Relaxed surfaces of NbHf4N5 (R-3m)

Miller indices refer to the conventional cell with roughly a = 3.2 Å, c = 40.0 Å. A slab's termination, or an adsorbate's site, needn't be the most stable one. Unless it was free, the lattice is the bulk crystal's, which may come from another functional.

A (01-18) slab (16 Hf, 20 N and 4 Nb atoms), relaxed in RPBE:
40
Lattice="3.1957 0 0 0 15.3993 0 0 0 25.1429" pbc="T T F"
Hf 0 12.683 7.656
N 0 10.804 8.498
N 0 7.592 8.589
Hf 1.598 9.105 8.636
N 1.598 13.786 8.771
N 0 4.465 9.092
Nb 1.598 6.128 9.127
Hf 1.598 2.873 9.382
N 0 1.42 9.581
Hf 1.598 11.729 9.999
Hf 0 14.547 10.102
N 1.598 9.562 10.82
Hf 0 7.889 10.931
N 1.598 6.328 11.201
N 1.598 3.138 11.447
Nb 0 4.73 11.427
N 0 12.539 11.368
Hf 0 1.595 11.787
N 1.598 15.34 11.825
Hf 0 10.431 12.406
Hf 1.598 13.219 12.737
N 0 8.31 13.318
Hf 1.598 6.656 13.356
Nb 1.598 3.521 13.716
N 0 5.113 13.695
N 1.598 11.112 13.775
N 0 1.923 13.942
Hf 1.598 0.362 14.212
N 0 14.088 14.323
Hf 1.598 9.103 15.041
Hf 0 11.921 15.144
N 1.598 6.831 15.562
Hf 0 5.378 15.761
Nb 0 2.123 16.016
N 1.598 3.786 16.051
N 0 9.864 16.372
Hf 0 14.545 16.507
N 1.598 0.659 16.554
N 1.598 12.846 16.645
Hf 1.598 10.967 17.487

A (01-18) slab with H added as an adsorbate (1 H, 32 Hf, 40 N and 8 Nb atoms), relaxed in RPBE with the first 40 atoms held:
81
Lattice="6.3914 0 0 0 15.3993 0 0 0 25.1429" pbc="T T F"
Hf 0 12.683 6.406
Hf 3.196 12.683 6.406
N 0 10.804 7.248
N 3.196 10.804 7.248
N 0 7.592 7.339
N 3.196 7.592 7.339
Hf 1.598 9.105 7.386
Hf 4.794 9.105 7.386
N 1.598 13.786 7.521
N 4.794 13.786 7.521
N 0 4.465 7.842
N 3.196 4.465 7.842
Nb 1.598 6.128 7.877
Nb 4.794 6.128 7.877
Hf 1.598 2.873 8.132
Hf 4.794 2.873 8.132
N 0 1.42 8.331
N 3.196 1.42 8.331
Hf 1.598 11.729 8.749
Hf 4.794 11.729 8.749
Hf 0 14.547 8.852
Hf 3.196 14.547 8.852
N 1.598 9.562 9.57
N 4.794 9.562 9.57
Hf 0 7.889 9.681
Hf 3.196 7.889 9.681
N 1.598 6.328 9.951
N 4.794 6.328 9.951
N 0 12.539 10.118
N 3.196 12.539 10.118
N 1.598 3.138 10.197
N 4.794 3.138 10.197
Nb 0 4.73 10.177
Nb 3.196 4.73 10.177
Hf 0 1.595 10.537
Hf 3.196 1.595 10.537
N 1.598 15.34 10.575
N 4.794 15.34 10.575
Hf 0 10.431 11.156
Hf 3.196 10.431 11.156
Hf 1.598 13.218 11.485
Hf 4.793 13.218 11.485
Hf 1.597 6.652 12.108
Hf 4.795 6.652 12.108
N 0 8.309 12.073
N 3.196 8.311 12.074
N 0 5.096 12.44
N 3.196 5.13 12.448
Nb 1.631 3.519 12.467
Nb 4.761 3.519 12.467
N 1.598 11.109 12.526
N 4.794 11.109 12.526
N 0 1.935 12.693
N 3.196 1.899 12.698
Hf 1.591 0.36 12.963
Hf 4.8 0.36 12.963
N 0 14.08 13.068
N 3.196 14.087 13.071
Hf 1.598 9.1 13.787
Hf 4.793 9.1 13.787
Hf 0 11.912 13.893
Hf 3.196 11.927 13.88
N 1.595 6.83 14.317
N 4.797 6.83 14.317
Hf 0 5.36 14.505
Hf 3.196 5.386 14.517
Nb 0 2.108 14.766
Nb 3.195 2.129 14.766
N 1.604 3.782 14.805
N 4.787 3.782 14.804
N 0 9.85 15.128
N 3.196 9.919 15.117
Hf 0 14.539 15.244
N 1.602 0.649 15.306
N 4.789 0.649 15.305
Hf 3.196 14.535 15.254
N 1.601 12.819 15.381
N 4.791 12.819 15.381
Hf 1.583 10.942 16.257
Hf 4.809 10.942 16.257
H 0 11.045 17.592

A (01-18) slab (32 Hf, 40 N and 8 Nb atoms), relaxed in RPBE with the first 40 atoms held:
80
Lattice="6.3914 0 0 0 15.3993 0 0 0 25.1429" pbc="T T F"
Hf 0 12.683 6.406
Hf 3.196 12.683 6.406
N 0 10.804 7.248
N 3.196 10.804 7.248
N 0 7.592 7.339
N 3.196 7.592 7.339
Hf 1.598 9.105 7.386
Hf 4.794 9.105 7.386
N 1.598 13.786 7.521
N 4.794 13.786 7.521
N 0 4.465 7.842
N 3.196 4.465 7.842
Nb 1.598 6.128 7.877
Nb 4.794 6.128 7.877
Hf 1.598 2.873 8.132
Hf 4.794 2.873 8.132
N 0 1.42 8.331
N 3.196 1.42 8.331
Hf 1.598 11.729 8.749
Hf 4.794 11.729 8.749
Hf 0 14.547 8.852
Hf 3.196 14.547 8.852
N 1.598 9.562 9.57
N 4.794 9.562 9.57
Hf 0 7.889 9.681
Hf 3.196 7.889 9.681
N 1.598 6.328 9.951
N 4.794 6.328 9.951
N 0 12.539 10.118
N 3.196 12.539 10.118
N 1.598 3.138 10.197
N 4.794 3.138 10.197
Nb 0 4.73 10.177
Nb 3.196 4.73 10.177
Hf 0 1.595 10.537
Hf 3.196 1.595 10.537
N 1.598 15.34 10.575
N 4.794 15.34 10.575
Hf 0 10.431 11.156
Hf 3.196 10.431 11.156
Hf 1.598 13.218 11.486
Hf 4.793 13.218 11.486
Hf 1.597 6.655 12.108
Hf 4.795 6.655 12.107
N 0 8.309 12.069
N 3.196 8.309 12.068
N 0 5.099 12.44
N 3.196 5.127 12.445
Nb 1.625 3.52 12.465
Nb 4.767 3.52 12.464
N 1.598 11.111 12.523
N 4.794 11.111 12.523
N 0 1.933 12.694
N 3.196 1.904 12.699
Hf 1.593 0.36 12.962
Hf 4.799 0.36 12.962
N 0 14.084 13.07
N 3.196 14.086 13.073
Hf 1.598 9.102 13.791
Hf 4.794 9.102 13.79
Hf 0 11.918 13.895
Hf 3.196 11.918 13.893
N 1.594 6.828 14.313
N 4.798 6.828 14.313
Hf 0 5.364 14.504
Hf 3.196 5.386 14.514
Nb 0 2.114 14.764
Nb 3.195 2.129 14.765
N 1.604 3.783 14.802
N 4.787 3.783 14.801
N 0 9.862 15.124
N 3.196 9.862 15.123
N 1.602 0.656 15.304
N 4.789 0.657 15.303
Hf 0 14.546 15.254
Hf 3.196 14.541 15.254
N 1.598 12.843 15.392
N 4.794 12.843 15.392
Hf 1.598 10.965 16.239
Hf 4.793 10.965 16.239
